Relaxed structures from a DFT study of an O vacancy near the interface of SiO2 on 4H-SiC(11-20)

They can include metastable forms and reference structures, such as a clean host or a free molecule. Learned potentials proposed many of the starting structures, and made any amorphous part.

A reaction's end (C80H6O56Si106), relaxed in r2SCAN:
248
Lattice="10.6618 0 0 0 10.0772 0 0.455 0.5969 26.1351" pbc="T T T"
C 8.093 2.107 0.519
Si 2.796 0.151 0.616
C 2.812 2.076 0.587
C 6.408 9.51 0.616
Si 8.108 0.206 0.71
Si 4.567 5.184 0.717
C 4.545 7.073 0.653
C 10.042 7.218 0.736
Si 6.338 7.616 0.662
Si 1.009 2.631 0.77
Si 6.32 2.719 0.766
C 0.926 4.528 0.783
C 6.333 4.59 0.812
Si 9.914 5.348 0.783
C 1.078 9.51 0.755
Si 1.169 7.664 0.883
Si 9.011 2.724 2.135
Si 5.439 0.144 2.161
Si 0.117 0.167 2.223
Si 3.688 2.665 2.185
C 3.678 4.548 2.237
C 7.262 7.101 2.222
Si 3.712 7.708 2.246
Si 9.039 7.766 2.232
C 3.666 9.612 2.192
C 9.004 9.653 2.227
C 5.453 2.033 2.255
C 0.109 2.05 2.261
C 9.019 4.616 2.267
Si 1.904 5.159 2.289
Si 7.241 5.218 2.307
C 1.975 7.029 2.369
Si 2.792 0.162 3.747
C 2.785 2.055 3.74
C 8.125 2.083 3.72
C 6.348 9.611 3.725
Si 8.119 0.19 3.759
Si 1.003 2.675 3.794
Si 6.342 2.677 3.781
C 1.009 4.557 3.819
C 6.341 4.567 3.811
Si 4.57 5.195 3.781
Si 9.902 5.208 3.806
C 4.603 7.095 3.774
C 9.907 7.11 3.784
Si 1.028 7.715 3.823
Si 6.371 7.727 3.765
C 1.018 9.604 3.764
Si 0.125 0.163 5.31
Si 5.456 0.162 5.286
C 0.12 2.054 5.327
C 5.455 2.055 5.314
Si 3.676 2.678 5.294
Si 9.008 2.688 5.294
C 3.679 4.569 5.316
C 9.01 4.576 5.333
Si 1.904 5.198 5.34
Si 7.234 5.203 5.335
C 1.913 7.094 5.349
C 7.244 7.1 5.312
Si 3.691 7.719 5.309
Si 9.016 7.729 5.319
C 3.68 9.608 5.293
C 9.005 9.62 5.302
Si 2.791 0.162 6.839
Si 8.12 0.167 6.845
C 2.787 2.057 6.837
C 8.119 2.062 6.841
C 4.576 7.096 6.845
Si 6.351 7.722 6.848
C 6.343 9.61 6.834
Si 1.009 2.681 6.866
Si 6.341 2.682 6.854
C 1.014 4.569 6.874
C 6.345 4.571 6.865
Si 4.57 5.2 6.854
Si 9.901 5.204 6.867
C 9.904 7.101 6.859
Si 1.02 7.722 6.873
C 1.012 9.611 6.853
C 5.452 2.058 8.393
C 10.781 2.06 8.41
Si 3.673 2.68 8.382
Si 9.006 2.684 8.393
C 3.68 4.569 8.389
C 9.011 4.573 8.4
Si 1.904 5.201 8.409
Si 7.236 5.203 8.398
C 1.909 7.098 8.405
C 7.24 7.098 8.387
Si 3.686 7.72 8.381
Si 9.015 7.724 8.396
C 3.676 9.609 8.382
C 9.006 9.613 8.387
Si 5.453 10.24 8.381
Si 10.783 10.243 8.396
C 2.779 2.053 9.915
C 8.115 2.06 9.937
Si 6.338 2.683 9.935
C 1.015 4.571 9.948
C 6.35 4.572 9.933
Si 4.572 5.199 9.925
Si 9.904 5.202 9.937
C 4.58 7.094 9.908
C 9.91 7.098 9.934
Si 1.02 7.724 9.941
Si 6.356 7.722 9.925
C 1.004 9.616 9.938
C 6.339 9.61 9.925
Si 2.782 10.238 9.924
Si 8.117 10.241 9.928
Si 1.005 2.684 9.957
Si 3.661 2.676 11.449
Si 3.691 7.713 11.437
C 5.437 2.057 11.471
C 10.774 2.075 11.523
Si 9 2.684 11.482
C 3.674 4.558 11.452
C 9.023 4.571 11.475
Si 1.907 5.204 11.485
Si 7.247 5.203 11.469
C 1.914 7.099 11.472
C 7.269 7.101 11.46
Si 9.04 7.727 11.478
C 3.667 9.603 11.465
C 9 9.615 11.467
Si 5.435 10.243 11.462
Si 10.777 10.253 11.484
C 4.638 7.038 12.907
C 2.748 2.044 12.957
C 8.081 2.039 13.02
Si 6.326 2.684 13.012
C 6.355 4.564 12.99
Si 4.58 5.16 12.979
Si 9.911 5.218 13.01
C 9.934 7.101 13.031
Si 1.06 7.738 13.026
Si 6.372 7.728 12.976
C 0.993 9.614 13.019
C 6.297 9.625 13.004
Si 2.761 10.239 13.007
Si 8.076 10.217 13.003
Si 1.02 2.72 13.079
C 1.062 4.618 13.068
Si 3.854 7.69 14.407
Si 3.594 2.638 14.483
Si 8.965 2.717 14.485
C 8.98 4.594 14.538
C 2.073 7.218 14.544
C 3.725 9.536 14.495
C 8.972 9.533 14.486
Si 10.682 10.202 14.517
C 10.719 2.021 14.59
C 5.387 2.08 14.56
C 3.745 4.533 14.58
Si 2.005 5.336 14.601
Si 7.144 5.252 14.585
C 7.224 7.139 14.556
Si 8.998 7.67 14.563
Si 5.447 10.256 14.59
H 8.491 9.929 15.388
H 2.93 2.138 15.701
O 5.679 2.826 15.795
Si 5.231 4.449 15.828
O 0.971 5.051 15.821
O 4.758 7.28 15.756
O 3.055 9.494 15.818
Si 10.023 5.285 15.943
O 9.69 6.896 15.889
O 0.55 9.463 15.875
O 6.191 9.515 15.86
O 8.506 2.303 16.026
O 0.397 2.381 15.994
Si 6.281 7.876 15.988
Si 1.783 8.417 15.971
Si 9.771 2.75 16.973
O 9.721 4.366 17.261
O 4.75 4.785 17.343
O 6.943 7.538 17.435
O 1.67 7.623 17.363
H 7.574 4.705 17.602
H 7.246 5.362 17.664
O 9.76 2.014 18.378
Si 4.574 4.335 18.879
Si 7.185 8.177 18.922
O 3.806 2.929 18.992
Si 1.728 7.852 18.957
O 8.618 8.941 18.976
O 3.289 8.159 19.236
O 5.878 9.094 19.153
O 0.625 8.975 19.346
O 6.019 4.202 19.545
O 3.855 0.472 19.603
O 3.733 5.412 19.726
O 1.397 6.534 19.845
Si 9.368 2.121 19.941
Si 4.433 9.096 19.868
Si 9.841 9.244 20.02
Si 3.34 1.872 20.109
O 7.228 7.116 20.128
O 1.738 1.957 20.248
O 7.818 2.472 20.158
O 9.708 0.679 20.543
O 10.223 3.227 20.742
Si 6.948 3.69 20.746
Si 2.503 5.73 20.724
Si 1.054 2.984 21.294
O 1.833 4.396 21.323
O 7.837 4.921 21.265
O 9.723 8.398 21.382
O 4.612 8.686 21.421
O 3.87 2.087 21.616
Si 7.216 6.373 21.565
O 6.089 3.278 22.025
O 3.072 6.604 21.968
O 5.69 6.372 22.123
Si 4.441 7.378 22.363
Si 5.054 2.257 22.683
O 8.12 7.008 22.743
O 1.079 2.325 22.782
Si 8.99 8.363 22.817
O 5.832 0.886 22.997
O 7.972 9.577 23.119
Si 7.148 0.641 23.916
O 8.033 2.005 23.938
O 4.414 7.874 23.9
O 4.472 2.859 24.049
O 10.021 3.729 24.025
O 10.136 8.291 23.96
Si 0.856 3.137 24.162
O 2.202 4.053 24.359
O 7.588 4.553 24.432
Si 8.624 3.281 24.739
Si 3.616 3.668 25.131
Si 3.96 8.34 25.371
Si 10.298 8.977 25.407
O 6.453 10.441 25.382
O 4.319 5.087 25.529
Si 7.769 5.784 25.503
O 7.451 7.409 25.468
O 0.964 9.951 25.528
O 3.86 9.979 25.476
O 9.142 10.107 25.526
O 0.756 2.45 25.632
H 6.004 2.876 25.737
O 9.381 5.635 25.674
O 2.47 7.734 25.699
H 1.907 5.523 26.049

A reaction's end (C80H6O56Si106), relaxed in r2SCAN:
248
Lattice="10.6618 0 0 0 10.0772 0 0.455 0.5969 26.1351" pbc="T T T"
C 8.115 2.114 0.516
Si 2.815 0.152 0.607
C 2.841 2.075 0.577
C 6.429 9.522 0.61
Si 8.131 0.211 0.703
Si 4.581 5.189 0.712
C 4.561 7.078 0.652
C 10.057 7.221 0.731
Si 6.352 7.626 0.651
C 1.092 9.514 0.739
Si 1.036 2.636 0.766
Si 6.343 2.726 0.763
C 0.946 4.532 0.765
C 6.347 4.598 0.806
Si 9.931 5.353 0.772
Si 1.179 7.671 0.881
Si 9.036 2.734 2.128
Si 0.139 0.177 2.212
Si 5.461 0.155 2.155
Si 3.713 2.672 2.178
C 3.698 4.556 2.233
C 7.282 7.113 2.211
Si 3.731 7.717 2.242
Si 9.058 7.776 2.223
C 3.687 9.621 2.185
C 9.027 9.663 2.219
C 5.477 2.043 2.253
C 0.136 2.061 2.258
C 9.041 4.625 2.258
Si 1.925 5.168 2.277
Si 7.263 5.229 2.297
C 1.994 7.039 2.363
Si 2.817 0.176 3.739
Si 8.144 0.204 3.75
C 2.811 2.068 3.734
C 8.151 2.097 3.713
C 6.372 9.624 3.718
Si 1.029 2.689 3.788
Si 6.368 2.691 3.776
C 1.034 4.571 3.808
C 6.366 4.581 3.805
Si 4.594 5.208 3.774
Si 9.926 5.222 3.794
C 4.626 7.108 3.767
C 9.93 7.124 3.774
Si 1.051 7.728 3.815
Si 6.394 7.74 3.756
C 1.043 9.618 3.754
Si 0.152 0.181 5.3
Si 5.483 0.179 5.28
C 0.148 2.071 5.32
C 5.483 2.072 5.311
Si 3.704 2.695 5.286
Si 9.036 2.706 5.283
C 3.707 4.586 5.311
C 9.038 4.593 5.321
Si 1.933 5.216 5.328
Si 7.262 5.221 5.327
C 1.94 7.112 5.339
C 7.271 7.117 5.303
Si 3.718 7.736 5.301
Si 9.042 7.747 5.307
C 3.707 9.625 5.285
C 9.032 9.638 5.292
Si 2.82 0.184 6.831
Si 8.149 0.189 6.834
C 2.818 2.078 6.829
C 8.148 2.083 6.83
Si 6.371 2.703 6.849
Si 4.601 5.222 6.849
Si 9.933 5.226 6.85
C 4.606 7.117 6.837
C 9.934 7.123 6.845
Si 6.38 7.744 6.839
C 1.042 9.632 6.843
C 6.372 9.632 6.828
Si 1.04 2.703 6.855
C 1.046 4.591 6.862
C 6.376 4.592 6.861
Si 1.05 7.744 6.861
Si 0.152 0.192 8.384
C 0.152 2.086 8.399
C 5.484 2.083 8.391
Si 3.706 2.705 8.371
Si 9.038 2.71 8.376
C 3.716 4.595 8.389
C 9.047 4.598 8.38
Si 1.941 5.227 8.394
Si 7.272 5.228 8.391
C 1.942 7.123 8.392
C 7.273 7.124 8.379
Si 3.718 7.744 8.372
Si 9.047 7.75 8.381
C 3.708 9.633 8.373
C 9.037 9.639 8.374
Si 5.484 10.265 8.376
C 2.816 2.083 9.903
C 8.147 2.088 9.916
Si 1.041 2.714 9.943
Si 6.372 2.71 9.935
C 1.059 4.601 9.934
C 6.39 4.6 9.934
Si 4.616 5.227 9.926
Si 9.943 5.233 9.908
C 4.616 7.121 9.898
C 9.945 7.129 9.915
Si 1.056 7.754 9.925
Si 6.39 7.752 9.917
C 1.037 9.646 9.927
C 6.37 9.641 9.921
Si 2.817 10.267 9.915
Si 8.147 10.271 9.913
Si 3.704 2.71 11.432
C 9.061 4.607 11.437
Si 3.729 7.74 11.427
C 5.477 2.092 11.482
C 10.802 2.109 11.505
Si 9.03 2.719 11.452
C 3.741 4.592 11.469
Si 1.974 5.238 11.463
Si 7.283 5.236 11.469
C 1.955 7.132 11.454
C 7.3 7.135 11.455
Si 9.073 7.763 11.456
C 3.704 9.631 11.457
C 9.03 9.649 11.451
Si 5.47 10.277 11.463
Si 10.806 10.287 11.47
C 2.773 2.068 12.913
Si 10.015 5.261 12.925
C 4.668 7.07 12.907
C 8.114 2.076 12.988
Si 6.36 2.723 13.039
C 6.411 4.599 13.034
C 1.126 4.654 13.018
Si 4.629 5.192 13.035
C 9.974 7.144 12.996
Si 1.092 7.78 13.002
Si 6.404 7.761 12.978
C 1.024 9.652 13.005
C 6.326 9.665 13.011
Si 2.791 10.269 12.989
Si 8.107 10.255 12.987
Si 1.054 2.756 13.053
Si 3.591 2.639 14.438
Si 9.031 2.758 14.418
C 9.166 4.625 14.411
Si 3.866 7.739 14.389
Si 7.413 5.27 14.492
C 7.266 7.151 14.545
C 2.088 7.253 14.522
Si 9.036 7.715 14.534
C 3.743 9.583 14.492
C 9.008 9.574 14.465
Si 10.721 10.237 14.51
C 5.395 2.138 14.594
C 10.765 2.052 14.577
C 3.696 4.544 14.596
Si 2 5.37 14.572
Si 5.476 10.292 14.613
H 8.52 9.957 15.369
H 2.917 2.116 15.642
O 4.75 7.341 15.733
O 5.583 2.925 15.83
H 7.065 4.717 15.782
O 1.006 5.09 15.824
O 3.062 9.523 15.809
O 8.49 2.37 15.936
Si 10.062 5.33 15.889
O 9.725 6.937 15.851
O 0.567 9.49 15.872
O 6.232 9.513 15.855
O 0.376 2.453 15.984
Si 6.289 7.865 15.984
Si 1.795 8.437 15.964
Si 4.722 4.337 16.162
H 5.637 5.36 16.607
Si 9.717 2.827 16.926
O 9.623 4.448 17.191
O 1.665 7.619 17.342
O 3.815 4.181 17.506
O 6.869 7.496 17.456
O 9.708 2.086 18.327
Si 7.062 8.155 18.939
Si 4.33 4.025 19.026
Si 1.695 7.737 18.951
O 8.53 8.857 18.983
O 5.743 9.103 19.14
O 3.299 7.86 19.239
O 5.913 4.3 19.269
O 0.58 8.867 19.338
O 4.134 2.484 19.41
O 1.317 6.426 19.834
O 3.376 10.222 19.812
Si 9.237 2.095 19.871
Si 4.313 8.933 19.893
O 7.674 2.458 19.992
O 3.498 4.975 20.007
Si 9.783 9.178 19.987
O 7.055 7.125 20.174
O 1.683 2.122 20.29
O 9.614 0.639 20.421
Si 3.209 1.616 20.375
Si 6.754 3.674 20.522
O 10.037 3.154 20.782
Si 2.308 5.636 20.858
O 7.641 4.843 21.189
Si 0.86 2.993 21.373
O 9.691 8.38 21.381
O 4.612 8.548 21.428
O 1.456 4.478 21.579
Si 7.104 6.311 21.572
O 5.752 3.186 21.677
O 3.655 1.69 21.922
O 2.967 6.568 22.015
O 5.606 6.251 22.198
Si 4.373 7.283 22.401
Si 4.992 2.181 22.669
O 8.076 6.949 22.702
O 0.95 2.238 22.816
Si 8.957 8.305 22.812
O 5.918 0.914 22.98
O 7.974 9.539 23.138
Si 7.204 0.649 23.92
O 8.1 2.009 23.921
O 4.391 7.838 23.914
O 4.591 2.923 24.036
O 10.107 8.241 23.961
O 10.054 3.777 24.066
Si 0.859 3.106 24.177
O 2.243 3.971 24.328
O 7.602 4.552 24.426
Si 8.652 3.293 24.741
Si 3.661 3.655 25.117
Si 3.965 8.335 25.377
Si 10.305 8.964 25.39
O 6.482 10.475 25.38
O 4.319 5.094 25.53
Si 7.775 5.789 25.494
O 7.453 7.414 25.452
O 0.974 9.942 25.509
O 3.88 9.976 25.468
O 9.157 10.106 25.516
O 0.764 2.438 25.652
H 6.028 2.88 25.737
O 9.384 5.655 25.673
O 2.476 7.732 25.703
H 1.929 5.523 26.029

A reaction's end (C80H6O56Si106), relaxed in r2SCAN:
248
Lattice="10.6618 0 0 0 10.0772 0 0.455 0.5969 26.1351" pbc="T T T"
C 8.104 2.133 0.515
Si 2.804 0.176 0.616
C 2.82 2.099 0.581
C 6.417 9.537 0.608
Si 8.117 0.231 0.708
Si 4.572 5.207 0.714
C 4.551 7.096 0.654
C 10.049 7.241 0.737
Si 6.343 7.642 0.658
Si 1.015 2.652 0.758
Si 6.329 2.743 0.76
C 0.931 4.549 0.776
C 6.338 4.615 0.809
Si 9.92 5.371 0.78
C 1.087 9.534 0.757
Si 1.175 7.688 0.884
Si 9.017 2.748 2.132
Si 0.123 0.189 2.222
Si 5.445 0.168 2.157
C 5.459 2.056 2.25
Si 3.694 2.687 2.18
C 3.682 4.571 2.234
C 7.266 7.126 2.219
Si 3.716 7.73 2.246
Si 9.043 7.789 2.231
C 3.672 9.635 2.192
C 9.01 9.676 2.225
C 0.115 2.073 2.253
C 9.024 4.639 2.264
Si 1.908 5.18 2.285
Si 7.246 5.241 2.304
C 1.98 7.05 2.369
Si 2.796 0.184 3.746
C 2.789 2.076 3.736
C 8.129 2.105 3.716
C 6.352 9.633 3.722
Si 8.123 0.212 3.756
Si 1.007 2.697 3.789
Si 6.346 2.699 3.778
C 1.012 4.578 3.815
C 6.344 4.589 3.808
Si 4.572 5.216 3.779
Si 9.905 5.23 3.804
C 4.606 7.116 3.774
C 9.91 7.132 3.782
Si 1.031 7.736 3.822
Si 6.374 7.749 3.763
C 1.022 9.626 3.763
Si 0.127 0.183 5.309
Si 5.458 0.182 5.283
C 0.122 2.075 5.322
C 5.457 2.075 5.31
Si 3.678 2.698 5.291
Si 9.01 2.709 5.291
C 3.68 4.589 5.314
C 9.012 4.596 5.33
Si 1.906 5.218 5.339
Si 7.235 5.224 5.333
C 1.914 7.114 5.349
C 7.246 7.12 5.311
Si 3.692 7.739 5.309
Si 9.017 7.749 5.317
C 3.682 9.628 5.292
C 9.007 9.641 5.3
Si 2.791 0.182 6.838
Si 8.12 0.187 6.842
C 2.788 2.076 6.835
C 8.119 2.081 6.837
C 4.575 7.115 6.845
Si 6.351 7.742 6.846
C 6.343 9.63 6.832
Si 1.009 2.7 6.864
Si 6.341 2.701 6.851
C 1.013 4.589 6.872
C 6.344 4.59 6.863
Si 4.569 5.22 6.853
Si 9.901 5.224 6.864
C 9.904 7.121 6.857
Si 1.02 7.741 6.872
C 1.012 9.63 6.852
C 5.45 2.076 8.389
C 10.779 2.079 8.408
Si 3.671 2.698 8.38
Si 9.004 2.703 8.388
C 3.678 4.587 8.389
C 9.009 4.592 8.397
Si 1.902 5.22 8.409
Si 7.234 5.221 8.397
C 1.907 7.117 8.405
C 7.238 7.117 8.386
Si 3.684 7.738 8.381
Si 9.014 7.742 8.394
C 3.675 9.627 8.381
C 9.004 9.631 8.385
Si 5.452 10.258 8.38
Si 10.781 10.262 8.395
C 2.775 2.07 9.914
C 8.112 2.077 9.93
Si 6.334 2.7 9.932
C 1.012 4.589 9.949
C 6.346 4.589 9.932
Si 4.568 5.216 9.925
Si 9.9 5.22 9.933
C 4.576 7.111 9.908
C 9.907 7.116 9.931
Si 1.017 7.742 9.94
Si 6.353 7.739 9.924
C 1.001 9.634 9.939
C 6.336 9.627 9.924
Si 2.779 10.255 9.924
Si 8.114 10.258 9.925
Si 1.002 2.702 9.958
Si 3.653 2.691 11.449
Si 3.686 7.729 11.438
C 5.429 2.072 11.466
C 10.769 2.093 11.526
Si 8.995 2.701 11.474
C 3.668 4.574 11.454
C 9.017 4.588 11.469
Si 1.901 5.221 11.489
Si 7.241 5.218 11.47
C 1.909 7.116 11.473
C 7.264 7.116 11.458
Si 9.035 7.744 11.474
C 3.663 9.619 11.466
C 8.997 9.632 11.465
Si 5.431 10.258 11.462
Si 10.773 10.27 11.486
C 4.631 7.051 12.907
C 2.741 2.059 12.96
C 8.072 2.054 13.004
Si 6.316 2.695 13.007
C 6.345 4.575 12.992
Si 4.57 5.173 12.983
Si 9.906 5.237 13.002
C 9.93 7.12 13.025
Si 6.366 7.741 12.974
Si 1.054 7.756 13.027
C 0.988 9.633 13.026
C 6.293 9.638 13.004
Si 8.072 10.233 12.998
Si 2.758 10.253 13.01
Si 1.011 2.738 13.087
C 1.055 4.635 13.073
Si 3.85 7.697 14.411
Si 3.588 2.649 14.485
Si 8.949 2.735 14.465
C 8.973 4.612 14.52
C 2.065 7.229 14.545
C 7.219 7.15 14.547
C 3.723 9.544 14.497
C 8.966 9.553 14.484
Si 10.677 10.222 14.529
C 10.701 2.044 14.604
C 5.381 2.085 14.558
C 3.736 4.546 14.589
Si 1.985 5.348 14.617
Si 7.145 5.266 14.58
Si 8.99 7.691 14.553
Si 5.448 10.257 14.598
H 8.478 9.942 15.386
H 2.919 2.148 15.703
O 5.674 2.843 15.781
Si 5.227 4.463 15.832
O 0.939 5.066 15.835
O 4.755 7.276 15.758
O 3.051 9.505 15.819
Si 9.989 5.311 15.936
O 9.68 6.923 15.879
O 0.546 9.478 15.884
O 6.187 9.501 15.866
O 8.447 2.321 15.99
O 0.33 2.431 16.014
Si 6.284 7.861 15.996
Si 1.779 8.429 15.969
Si 9.676 2.797 16.967
O 9.585 4.42 17.245
O 1.683 7.616 17.349
O 4.755 4.773 17.352
O 6.96 7.475 17.429
H 6.531 1.641 17.666
H 6.492 1.295 18.321
O 9.657 2.063 18.369
Si 4.707 4.358 18.908
Si 1.762 7.818 18.945
Si 7.22 8.109 18.92
O 8.643 8.899 18.968
O 3.985 2.944 19.145
O 3.318 8.146 19.22
O 5.911 9.02 19.165
O 6.231 4.285 19.417
O 0.652 8.923 19.354
O 3.908 0.464 19.552
O 3.881 5.43 19.781
O 1.477 6.473 19.806
Si 4.459 9.081 19.855
Si 9.378 2.124 19.956
Si 9.866 9.223 20.006
Si 3.391 1.835 20.141
O 7.294 7.061 20.138
O 1.783 1.968 20.193
O 7.845 2.439 20.308
O 9.767 0.672 20.495
O 10.276 3.237 20.702
Si 6.96 3.707 20.737
Si 2.591 5.714 20.718
Si 1.103 2.982 21.259
O 1.925 4.371 21.299
O 7.831 4.89 21.383
O 9.74 8.405 21.385
O 4.61 8.71 21.421
Si 7.243 6.37 21.602
O 3.794 1.899 21.703
O 5.885 3.322 21.852
O 3.095 6.613 21.972
O 5.714 6.412 22.144
Si 4.455 7.405 22.37
Si 5.024 2.248 22.668
O 1.084 2.343 22.758
O 8.148 7.026 22.766
Si 9.015 8.382 22.821
O 5.897 0.939 22.975
O 8.005 9.604 23.119
Si 7.191 0.677 23.913
O 8.073 2.042 23.925
O 4.42 7.905 23.903
O 4.502 2.884 24.044
O 10.045 3.77 24.019
O 10.163 8.315 23.962
Si 0.874 3.156 24.141
O 2.223 4.066 24.341
O 7.598 4.577 24.431
Si 8.65 3.317 24.737
Si 3.632 3.687 25.122
Si 3.966 8.366 25.373
Si 10.31 9.002 25.409
O 6.476 10.478 25.371
O 4.327 5.109 25.524
Si 7.773 5.81 25.5
O 7.456 7.435 25.466
O 0.974 9.976 25.53
O 3.872 10.005 25.478
O 9.152 10.132 25.524
O 0.769 2.472 25.614
H 6.014 2.9 25.731
O 9.385 5.661 25.673
O 2.476 7.76 25.7
H 1.912 5.546 26.041

A reaction's end (C80H6O56Si106), relaxed in r2SCAN:
248
Lattice="10.6618 0 0 0 10.0772 0 0.455 0.5969 26.1351" pbc="T T T"
C 8.12 2.127 0.514
Si 2.82 0.165 0.605
C 2.846 2.089 0.575
C 4.566 7.092 0.65
Si 6.357 7.639 0.649
C 6.434 9.535 0.608
Si 8.137 0.225 0.701
Si 4.587 5.203 0.71
C 10.062 7.235 0.729
C 1.097 9.527 0.737
Si 1.042 2.65 0.764
Si 6.348 2.739 0.761
C 0.952 4.545 0.763
C 6.353 4.611 0.804
Si 9.937 5.367 0.77
Si 1.184 7.685 0.879
Si 9.041 2.747 2.126
Si 0.145 0.19 2.21
Si 5.467 0.168 2.154
Si 3.718 2.686 2.176
C 3.704 4.57 2.231
C 7.287 7.127 2.209
Si 3.737 7.731 2.24
Si 9.063 7.79 2.221
C 3.692 9.635 2.183
C 9.033 9.677 2.217
C 0.141 2.075 2.257
C 5.482 2.057 2.252
C 9.047 4.639 2.256
Si 1.931 5.182 2.275
Si 7.268 5.243 2.295
C 2 7.053 2.361
Si 2.822 0.189 3.737
Si 8.149 0.217 3.748
C 2.817 2.082 3.732
C 8.156 2.11 3.711
C 6.378 9.638 3.716
Si 1.035 2.703 3.786
Si 6.374 2.705 3.774
C 1.039 4.585 3.806
C 6.372 4.595 3.803
Si 4.6 5.221 3.772
Si 9.932 5.235 3.792
C 4.632 7.122 3.765
C 9.935 7.138 3.772
Si 1.057 7.742 3.813
Si 6.4 7.754 3.754
C 1.049 9.631 3.752
Si 0.158 0.194 5.298
Si 5.489 0.193 5.278
C 0.154 2.085 5.318
C 5.489 2.086 5.309
Si 3.71 2.709 5.284
Si 9.042 2.719 5.281
C 3.713 4.6 5.309
C 9.044 4.606 5.319
Si 1.938 5.229 5.326
Si 7.267 5.234 5.325
C 1.946 7.125 5.337
C 7.277 7.131 5.301
Si 3.724 7.75 5.3
Si 9.048 7.76 5.305
C 3.713 9.639 5.283
C 9.037 9.651 5.29
Si 2.826 0.197 6.829
Si 8.155 0.203 6.832
C 2.824 2.092 6.828
C 8.154 2.096 6.828
Si 6.377 2.716 6.847
Si 4.607 5.236 6.847
Si 9.938 5.24 6.848
C 4.612 7.13 6.835
C 9.94 7.137 6.843
Si 6.386 7.757 6.837
C 1.048 9.646 6.841
C 6.378 9.646 6.826
Si 1.046 2.716 6.854
C 1.052 4.605 6.86
C 6.382 4.606 6.859
Si 1.056 7.757 6.859
Si 0.158 0.206 8.382
Si 5.49 0.202 8.374
C 0.157 2.099 8.398
C 5.49 2.097 8.389
Si 3.712 2.719 8.37
Si 9.044 2.724 8.374
C 3.722 4.608 8.387
C 9.053 4.612 8.378
Si 1.947 5.241 8.392
Si 7.277 5.242 8.389
C 1.948 7.137 8.39
C 7.278 7.138 8.378
Si 3.724 7.758 8.37
Si 9.053 7.764 8.379
C 3.714 9.647 8.372
C 9.043 9.652 8.373
C 2.822 2.097 9.902
C 8.153 2.102 9.914
Si 1.047 2.728 9.941
Si 6.378 2.724 9.933
C 1.065 4.615 9.932
C 6.396 4.614 9.932
Si 4.622 5.241 9.925
Si 9.949 5.247 9.906
C 4.622 7.135 9.897
C 9.951 7.142 9.913
Si 1.062 7.767 9.923
Si 6.396 7.765 9.915
C 1.043 9.659 9.925
C 6.376 9.654 9.919
Si 2.823 10.28 9.914
Si 8.153 10.284 9.912
Si 3.71 2.724 11.431
C 9.067 4.62 11.435
Si 3.735 7.754 11.425
C 9.036 9.663 11.449
C 5.483 2.106 11.48
C 10.808 2.122 11.504
Si 9.036 2.733 11.451
C 3.746 4.605 11.467
Si 7.289 5.249 11.467
Si 1.98 5.251 11.461
C 1.961 7.146 11.452
C 7.306 7.149 11.453
Si 9.079 7.777 11.454
C 3.71 9.644 11.455
Si 5.476 10.29 11.462
Si 10.812 10.3 11.468
C 2.779 2.081 12.912
Si 10.02 5.274 12.923
C 4.674 7.083 12.906
C 8.12 2.089 12.986
Si 6.366 2.736 13.038
C 6.417 4.612 13.032
C 1.132 4.667 13.016
Si 4.635 5.206 13.033
C 9.98 7.157 12.995
Si 1.098 7.793 13
Si 6.41 7.774 12.976
C 1.03 9.666 13.003
C 6.332 9.679 13.01
Si 2.797 10.283 12.988
Si 8.113 10.269 12.985
Si 1.06 2.769 13.051
Si 3.598 2.652 14.436
Si 9.037 2.771 14.417
C 9.172 4.638 14.41
Si 3.872 7.752 14.387
Si 7.419 5.283 14.49
C 7.271 7.164 14.544
C 2.094 7.266 14.521
Si 9.041 7.729 14.532
C 3.749 9.596 14.49
C 9.013 9.588 14.463
Si 10.727 10.251 14.508
C 10.771 2.065 14.576
C 5.401 2.151 14.593
C 3.703 4.557 14.595
Si 2.005 5.384 14.57
Si 5.482 10.306 14.612
H 8.524 9.969 15.367
H 2.923 2.13 15.641
O 4.755 7.354 15.731
O 5.588 2.937 15.829
H 7.068 4.727 15.778
O 1.012 5.103 15.823
O 9.731 6.95 15.849
O 3.068 9.536 15.809
O 8.495 2.383 15.935
Si 10.068 5.343 15.888
O 0.573 9.503 15.87
O 6.237 9.526 15.853
O 0.382 2.466 15.983
Si 6.295 7.878 15.983
Si 1.8 8.45 15.962
Si 4.728 4.349 16.161
H 5.642 5.373 16.608
Si 9.722 2.84 16.925
O 9.628 4.461 17.189
O 1.67 7.633 17.341
O 3.82 4.193 17.505
O 6.874 7.509 17.454
O 9.714 2.099 18.326
Si 7.066 8.168 18.938
Si 4.334 4.038 19.025
Si 1.698 7.75 18.95
O 8.534 8.87 18.982
O 5.747 9.116 19.138
O 3.303 7.873 19.238
O 5.918 4.314 19.268
O 0.584 8.88 19.337
O 4.139 2.497 19.409
O 1.32 6.439 19.833
O 3.381 10.235 19.81
Si 9.241 2.108 19.87
Si 4.318 8.945 19.891
O 7.678 2.472 19.99
O 3.502 4.988 20.006
Si 9.787 9.191 19.986
O 7.06 7.138 20.173
O 1.688 2.136 20.289
O 9.618 0.652 20.42
Si 3.214 1.629 20.373
Si 6.758 3.687 20.521
O 10.042 3.166 20.78
Si 2.312 5.649 20.857
O 7.646 4.856 21.188
Si 0.864 3.006 21.372
O 9.695 8.393 21.38
O 4.617 8.561 21.427
O 1.461 4.491 21.578
Si 7.108 6.324 21.571
O 5.756 3.198 21.675
O 3.659 1.703 21.92
O 2.971 6.582 22.013
O 5.61 6.264 22.197
Si 4.378 7.296 22.4
Si 4.997 2.194 22.668
O 8.08 6.962 22.701
O 0.955 2.251 22.814
Si 8.961 8.318 22.811
O 5.922 0.927 22.979
O 7.978 9.552 23.137
Si 7.208 0.662 23.918
O 8.104 2.022 23.919
O 4.395 7.851 23.912
O 4.596 2.937 24.034
O 10.112 8.254 23.959
O 10.059 3.791 24.064
Si 0.864 3.119 24.175
O 2.248 3.985 24.326
O 7.607 4.565 24.424
Si 8.657 3.306 24.739
Si 3.666 3.669 25.115
Si 3.97 8.348 25.375
Si 10.31 8.978 25.388
O 6.487 10.489 25.378
O 4.324 5.108 25.528
Si 7.78 5.803 25.492
O 7.458 7.428 25.45
O 0.979 9.956 25.508
O 3.885 9.989 25.466
O 9.162 10.119 25.514
O 0.769 2.452 25.65
H 6.034 2.893 25.736
O 9.389 5.669 25.671
O 2.482 7.745 25.702
H 1.934 5.536 26.027
